Relaxed surfaces of ITi3P2S (P3m1)

Miller indices refer to the conventional cell with roughly a = 3.5 Å, c = 12.1 Å. A slab's termination, or an adsorbate's site, needn't be the most stable one. Unless it was free, the lattice is the bulk crystal's, which may come from another functional.

A (0001) slab (2 I, 4 P, 2 S and 6 Ti atoms), relaxed in r2SCAN+D4 with the first 7 atoms held:
14
Lattice="3.5369 0 0 -1.7684 3.063 0 0 0 35.9613" pbc="T T F"
P 0 2.042 13.066
Ti 1.768 1.021 14.488
I 0 0 16.395
S 1.768 1.021 19.566
Ti 0 2.042 20.925
P 0 0 22.364
Ti 1.768 1.021 23.706
S 1.768 1.021 7.352
Ti 0 2.042 8.69
P 0 0 10.15
Ti 1.768 1.021 11.501
P 0 2.042 25.288
Ti 1.768 1.021 26.69
I 0 0 28.624
